Relaxed crystal structures

Cu4MgO5 (I4/m), relaxed in r2SCAN:
{"group": "I4/m", "cell": {"a": 6.242, "c": 5.142}, "sites": [["Mg", "2a", 0, 0, 0], ["Cu", "8h", 0.1974, 0.3998, 0], ["O", "2b", 0, 0, 0.5], ["O", "8h", 0.1052, 0.6976, 0]]}

Sr4PdO5 (I4/m), relaxed in r2SCAN:
{"group": "I4/m", "cell": {"a": 7.931, "c": 5.05}, "sites": [["Pd", "2a", 0, 0, 0], ["Sr", "8h", 0.2051, 0.3979, 0], ["O", "2b", 0, 0, 0.5], ["O", "8h", 0.0944, 0.7096, 0]]}

Sr4PdO5 (I4/m), no spin, relaxed in r2SCAN:
{"group": "I4/m", "cell": {"a": 7.853, "c": 5.138}, "sites": [["Pd", "2a", 0, 0, 0], ["Sr", "8h", 0.207, 0.3989, 0], ["O", "2b", 0, 0, 0.5], ["O", "8h", 0.0926, 0.7138, 0]]}

SrHg4O5 (I4/m), relaxed in r2SCAN:
{"group": "I4/m", "cell": {"a": 7.619, "c": 5.179}, "sites": [["Sr", "2a", 0, 0, 0], ["Hg", "8h", 0.2005, 0.4047, 0], ["O", "2b", 0, 0, 0.5], ["O", "8h", 0.126, 0.6912, 0]]}

Ag4CdO5 (I4/m), relaxed in r2SCAN:
{"group": "I4/m", "cell": {"a": 7.317, "c": 4.652}, "sites": [["Cd", "2a", 0, 0, 0], ["Ag", "8h", 0.1987, 0.3985, 0], ["O", "2b", 0, 0, 0.5], ["O", "8h", 0.1013, 0.7009, 0]]}

BaCa4O5 (I4/m), relaxed in r2SCAN:
{"group": "I4/m", "cell": {"a": 7.834, "c": 5.005}, "sites": [["Ba", "2a", 0, 0, 0], ["Ca", "8h", 0.1953, 0.3989, 0], ["O", "2b", 0, 0, 0.5], ["O", "8h", 0.112, 0.6802, 0]]}

LaSc4As5 (I4/m), relaxed in r2SCAN:
{"group": "I4/m", "cell": {"a": 8.889, "c": 5.694}, "sites": [["La", "2a", 0, 0, 0], ["Sc", "8h", 0.1994, 0.3957, 0], ["As", "2b", 0, 0, 0.5], ["As", "8h", 0.105, 0.6849, 0]]}

YSc4SbAs4 (I4/m), relaxed in r2SCAN:
{"group": "I4/m", "cell": {"a": 8.872, "c": 5.701}, "sites": [["Y", "2a", 0, 0, 0], ["Sc", "8h", 0.1886, 0.395, 0], ["Sb", "2b", 0, 0, 0.5], ["As", "8h", 0.1053, 0.6928, 0]]}

YSc4SbAs4 (I4/m), relaxed in PBEsol:
{"group": "I4/m", "cell": {"a": 8.764, "c": 5.626}, "sites": [["Y", "2a", 0, 0, 0], ["Sc", "8h", 0.1886, 0.3949, 0], ["Sb", "2b", 0, 0, 0.5], ["As", "8h", 0.1055, 0.6931, 0]]}

ErSc4SbAs4 (I4/m), relaxed in r2SCAN:
{"group": "I4/m", "cell": {"a": 8.85, "c": 5.677}, "sites": [["Er", "2a", 0, 0, 0], ["Sc", "8h", 0.1886, 0.3954, 0], ["Sb", "2b", 0, 0, 0.5], ["As", "8h", 0.1048, 0.6944, 0]]}

NdSc4BiSb4 (I4/m), relaxed in r2SCAN:
{"group": "I4/m", "cell": {"a": 9.493, "c": 6.072}, "sites": [["Nd", "2a", 0, 0, 0], ["Sc", "8h", 0.1976, 0.3939, 0], ["Bi", "2b", 0, 0, 0.5], ["Sb", "8h", 0.1041, 0.6874, 0]]}
